Relaxed crystal structures

YRu4P12 (Im-3), relaxed in r2SCAN+rVV10:
{"group": "Im-3", "cell": {"a": 8.035}, "sites": [["Y", "2a", 0, 0, 0], ["Ru", "8c", 0.25, 0.25, 0.25], ["P", "24g", 0, 0.1427, 0.357]]}

CaRu2P2 (I4/mmm), relaxed in r2SCAN+rVV10:
{"group": "I4/mmm", "cell": {"a": 4.04, "c": 9.753}, "sites": [["Ca", "2a", 0, 0, 0], ["Ru", "4d", 0, 0.5, 0.25], ["P", "4e", 0, 0, 0.367]]}

CaRu2P2 (I4/mmm), relaxed in PBEsol:
{"group": "I4/mmm", "cell": {"a": 4.031, "c": 9.637}, "sites": [["Ca", "2a", 0, 0, 0], ["Ru", "4d", 0, 0.5, 0.25], ["P", "4e", 0, 0, 0.369]]}

NaRu2P2 (I4/mmm), relaxed in r2SCAN+rVV10:
{"group": "I4/mmm", "cell": {"a": 4.023, "c": 9.442}, "sites": [["Na", "2a", 0, 0, 0], ["Ru", "4d", 0, 0.5, 0.25], ["P", "4e", 0, 0, 0.3703]]}

NaRu4P4 (P4/mmm), relaxed in r2SCAN+rVV10:
{"group": "P4/mmm", "cell": {"a": 4.007, "c": 9.098}, "sites": [["Na", "1a", 0, 0, 0], ["Ru", "4i", 0, 0.5, 0.256], ["P", "2h", 0.5, 0.5, 0.1323], ["P", "2g", 0, 0, 0.3778]]}

NaRu4P4 (Cmmm), relaxed in r2SCAN+rVV10:
{"group": "Cmmm", "cell": {"a": 9.11, "b": 5.664, "c": 5.665}, "sites": [["Na", "2a", 0, 0, 0], ["Ru", "8m", 0.25, 0.25, 0.2515], ["P", "4g", 0.3731, 0, 0], ["P", "4h", 0.1265, 0, 0.5]]}

CaRu4P4 (Cmmm), relaxed in r2SCAN+rVV10:
{"group": "Cmmm", "cell": {"a": 9.375, "b": 5.668, "c": 5.669}, "sites": [["Ca", "2a", 0, 0, 0], ["Ru", "8m", 0.25, 0.25, 0.253], ["P", "4g", 0.3702, 0, 0], ["P", "4h", 0.1271, 0, 0.5]]}

NaRu3P3 (I4/mmm), relaxed in r2SCAN+rVV10:
{"group": "I4/mmm", "cell": {"a": 4.013, "c": 27.692}, "sites": [["Na", "4e", 0, 0, 0.1653], ["Ru", "8g", 0, 0.5, 0.08], ["Ru", "4d", 0, 0.5, 0.25], ["P", "4e", 0, 0, 0.0401], ["P", "4e", 0, 0, 0.3795], ["P", "4e", 0, 0, 0.2912]]}

KRu4P4 (Cmmm), relaxed in r2SCAN+rVV10:
{"group": "Cmmm", "cell": {"a": 12.067, "b": 5.666, "c": 5.666}, "sites": [["K", "2a", 0, 0, 0], ["Ru", "8m", 0.25, 0.25, 0.2503], ["P", "4g", 0.3404, 0, 0], ["P", "4h", 0.1593, 0, 0.5]]}

NaRu4P4 (P4/nmm), relaxed in r2SCAN+rVV10:
{"group": "P4/nmm", "origin": 1, "cell": {"a": 4.008, "c": 18.2}, "sites": [["Na", "2c", 0, 0.5, 0.8716], ["Ru", "2a", 0, 0, 0], ["Ru", "4f", 0, 0, 0.2576], ["Ru", "2b", 0, 0, 0.5], ["P", "2c", 0, 0.5, 0.0628], ["P", "2c", 0, 0.5, 0.1957], ["P", "2c", 0, 0.5, 0.6816], ["P", "2c", 0, 0.5, 0.5597]]}
